Relaxed surfaces of VCo (Pm-3m)

Miller indices refer to the conventional cell with roughly a = 2.9 Å. A slab's termination, or an adsorbate's site, needn't be the most stable one. Unless it was free, the lattice is the bulk crystal's, which may come from another functional.

A (110) slab (7 Co and 7 V atoms, net moment 9.1 μB), relaxed in r2SCAN+rVV10:
14
Lattice="2.8805 0 0 0 4.0736 0 0 0 26.7808" pbc="T T F"
V 0 0 7.239
Co 1.44 2.037 7.429
Co 1.44 0 9.266
V 0 2.037 9.337
V 0 0 11.34
Co 1.44 2.037 11.381
Co 1.44 0 13.39
V 0 2.037 13.39
V 0 0 15.441
Co 1.44 2.037 15.4
V 0 2.037 17.444
Co 1.44 0 17.515
Co 1.44 2.037 19.352
V 0 0 19.542

A (211) slab (9 Co and 9 V atoms, net moment 14.8 μB), relaxed in r2SCAN+rVV10:
18
Lattice="4.0736 0 0 0 4.9891 0 0 0 23.9676" pbc="T T F"
V 0 0 7.317
Co 0 2.421 7.559
V 2.037 3.343 8.404
Co 2.037 0.823 8.526
V 0 1.646 9.634
Co 0 4.178 9.644
Co 2.037 2.493 10.768
V 2.037 4.97 10.824
Co 0 0.832 11.984
V 0 3.326 11.984
V 2.037 1.683 13.144
Co 2.037 4.159 13.2
V 0 0.017 14.333
Co 0 2.475 14.324
Co 2.037 0.84 15.441
V 2.037 3.309 15.564
Co 0 4.232 16.409
V 0 1.663 16.65

A (111) slab (14 Co and 14 V atoms, net moment 21.8 μB), relaxed in r2SCAN+rVV10:
28
Lattice="4.0736 0 0 0 7.0557 0 0 0 26.2013" pbc="T T F"
V 0 6.933 7.34
Co 0 2.268 8.411
Co 2.037 5.996 8.405
V 0 4.689 8.834
V 2.037 1.181 8.936
Co 2.037 3.545 9.736
Co 0 7.038 9.847
V 0 2.37 10.611
V 2.037 5.863 10.644
Co 2.037 1.169 11.402
Co 0 4.708 11.363
V 0 0.006 12.335
V 2.037 3.521 12.273
Co 0 2.352 13.101
Co 2.037 5.88 13.101
V 2.037 1.183 13.928
V 0 4.698 13.867
Co 2.037 3.535 14.799
Co 0 7.051 14.838
V 0 2.334 15.59
V 2.037 5.896 15.557
Co 0 4.722 16.354
Co 2.037 1.159 16.465
V 2.037 3.523 17.265
V 0 0.015 17.367
Co 0 2.436 17.79
Co 2.037 5.764 17.796
V 0 4.826 18.862

A (221) slab (22 Co and 22 V atoms, net moment 32.2 μB), relaxed in r2SCAN+rVV10:
44
Lattice="4.0736 0 0 0 12.2208 0 0 0 25.1217" pbc="T T F"
V 0 12.098 7.349
Co 2.037 1.458 8.017
Co 0 7.641 8.067
V 0 2.666 8.198
V 2.037 8.958 8.224
Co 2.037 4.05 8.915
Co 0 10.248 8.971
V 0 5.419 9.148
V 2.037 11.538 9.056
Co 2.037 6.74 9.617
Co 0 0.718 9.718
V 0 8.151 10.147
V 2.037 2.054 10.201
Co 0 3.416 10.625
Co 2.037 9.495 10.636
V 2.037 4.769 11.155
V 0 10.885 11.178
Co 0 6.092 11.52
Co 2.037 12.204 11.552
V 0 1.37 12.103
V 2.037 7.45 12.067
Co 0 8.813 12.55
Co 2.037 2.729 12.572
V 2.037 10.172 13.018
V 0 4.092 13.054
Co 2.037 5.45 13.602
Co 0 11.558 13.57
V 2.037 0.657 13.944
V 0 6.773 13.966
Co 0 2.047 14.486
Co 2.037 8.126 14.497
V 0 9.488 14.921
V 2.037 3.391 14.974
Co 2.037 10.824 15.404
Co 0 4.802 15.505
V 2.037 6.123 15.973
V 0 0.004 16.066
Co 2.037 1.293 16.151
Co 0 7.492 16.207
V 0 2.584 16.898
V 2.037 8.876 16.923
Co 2.037 3.901 17.055
Co 0 10.084 17.105
V 2.037 11.665 17.772
